Relaxed structures: Sr2AsH

In Sr2AsH, a fraction x of the Sr atoms was replaced by Ca. Every composition used one cell of 8 atoms with 4 of these sites, and the atoms and the lattice relaxed.

SrCaAsH (Pmmm), relaxed in PBEsol (VASP):
{"group": "Pmmm", "cell": {"a": 3.943, "b": 4.817, "c": 4.952}, "sites": [["As", "1h", 0.5, 0.5, 0.5], ["Ca", "1c", 0, 0, 0.5], ["H", "1a", 0, 0, 0], ["Sr", "1e", 0, 0.5, 0]]}
